Relaxed structures: I41/a SrZnF4(001) on P63mc ZnO(11-20)

1 cell of SrZnF4(001) on 1 of ZnO(11-20), with [010] along [0001]; the film is strained by +3.2% and −4.1% in the plane and +0.4% along its normal. The learned potential PET-MAD placed the film on the substrate, for up to three pairs of terminations. DFT then relaxed up to 6 Å on each side of the interface, with the rest of the substrate held and the rest of the film rigid, and the same atoms of each slab alone.

The interface (28 F, 28 O, 7 Sr and 35 Zn atoms), relaxed in r2SCAN+rVV10:
98
Lattice="5.2019 0 0 0 5.5981 0 0 0 56" pbc="T T F"
O 3.242 0.98 7.233
O 0.642 4.628 7.236
Zn 5.065 0.711 7.479
Zn 2.465 4.895 7.481
Zn 2.601 1.911 8.804
Zn 0 3.692 8.802
O 0.631 1.843 8.855
O 3.232 3.761 8.854
O 3.218 0.95 10.451
Zn 5.193 0.916 10.485
O 0.618 4.651 10.452
Zn 2.592 4.683 10.486
O 0.627 1.866 12.074
Zn 2.603 1.866 12.074
Zn 0.002 3.732 12.074
O 3.228 3.732 12.074
Zn 0.002 0.933 13.69
O 3.228 0.933 13.69
O 0.627 4.665 13.69
Zn 2.603 4.665 13.69
O 0.627 1.866 15.306
Zn 2.603 1.866 15.306
Zn 0.002 3.732 15.306
O 3.228 3.732 15.306
Zn 0.002 0.933 16.922
O 3.228 0.933 16.922
O 0.627 4.665 16.922
Zn 2.603 4.665 16.922
O 0.627 1.866 18.538
Zn 2.603 1.866 18.538
Zn 0.002 3.732 18.538
O 3.228 3.732 18.538
Zn 0.002 0.933 20.154
O 3.228 0.933 20.154
O 0.627 4.665 20.154
Zn 2.603 4.665 20.154
O 0.627 1.866 21.77
Zn 2.603 1.866 21.77
Zn 0.002 3.732 21.77
O 3.228 3.732 21.77
Zn 0.003 0.936 23.379
O 3.231 0.93 23.383
O 0.638 4.677 23.36
Zn 2.61 4.66 23.398
Zn 5.197 3.741 24.95
O 0.628 1.887 24.976
Zn 2.598 1.874 24.979
O 3.222 3.744 25.043
O 0.638 4.723 26.519
O 3.234 0.94 26.6
Zn 0.007 0.975 26.618
Zn 2.596 4.684 26.678
Zn 5.146 3.743 28.037
Zn 2.532 1.94 28.103
O 0.608 1.96 28.176
O 3.235 3.755 28.34
F 0.866 4.848 29.383
F 3.012 0.899 29.721
Zn 2.677 4.413 30.139
Sr 0.191 1.232 30.51
F 1.653 3.107 31.247
F 4.154 4.739 31.344
F 1.599 0.234 32.258
F 4.252 2.009 32.445
Sr 0.307 3.953 33.213
Zn 2.86 1.126 33.414
F 1.973 2.55 34.323
F 3.788 5.312 34.311
F 4.589 2.547 35.137
F 1.199 5.382 35.137
Zn 0.291 1.164 36.113
Sr 2.894 3.962 36.2
F 4.202 0.219 37.18
F 1.588 2.104 37.175
F 4.205 3.017 38.071
F 1.588 4.904 38.076
Sr 2.894 1.165 39.052
Zn 0.292 3.963 39.14
F 1.199 2.582 40.115
F 4.588 5.347 40.113
F 3.8 2.583 40.938
F 1.988 5.346 40.938
Zn 2.892 3.963 41.914
Sr 0.293 1.163 42.001
F 1.601 3.018 42.981
F 4.189 4.903 42.977
F 1.572 0.247 43.908
F 4.224 2.075 43.914
Sr 0.291 3.965 44.866
Zn 2.891 1.167 44.958
F 2.038 2.61 45.881
F 3.753 5.33 45.883
F 4.598 2.575 46.822
F 1.199 5.368 46.815
Zn 0.294 1.167 47.81
Sr 2.894 3.968 47.808
F 4.275 0.071 48.748
F 1.517 2.263 48.747

The strained slab of I41/a SrZnF4(001) alone (28 F, 7 Sr and 7 Zn atoms), relaxed in r2SCAN+rVV10:
42
Lattice="5.2019 0 0 0 5.5981 0 0 0 33.6" pbc="T T F"
F 3.895 2.64 7.124
F 1.885 5.315 7.122
Zn 2.886 3.976 7.984
Sr 0.286 1.175 8.126
F 1.562 3.028 9.032
F 4.22 4.916 9.027
F 1.563 0.275 10.041
F 4.22 2.069 10.045
Sr 0.285 3.974 10.952
Zn 2.887 1.177 11.1
F 1.995 2.598 12.028
F 3.784 5.358 12.031
F 4.583 2.558 12.867
F 1.194 5.393 12.867
Zn 0.285 1.175 13.843
Sr 2.888 3.974 13.929
F 4.196 0.23 14.91
F 1.583 2.116 14.905
F 4.199 3.028 15.801
F 1.582 4.915 15.806
Sr 2.888 1.177 16.782
Zn 0.286 3.975 16.869
F 1.193 2.593 17.845
F 4.582 5.359 17.843
F 3.795 2.594 18.668
F 1.982 5.357 18.668
Zn 2.886 3.974 19.644
Sr 0.287 1.175 19.731
F 1.595 3.029 20.711
F 4.184 4.915 20.706
F 1.566 0.258 21.638
F 4.218 2.086 21.644
Sr 0.285 3.977 22.596
Zn 2.885 1.179 22.687
F 2.033 2.621 23.611
F 3.748 5.342 23.613
F 1.193 5.379 24.545
F 4.593 2.587 24.552
Zn 0.288 1.179 25.54
Sr 2.888 3.98 25.538
F 4.269 0.083 26.478
F 1.511 2.275 26.476
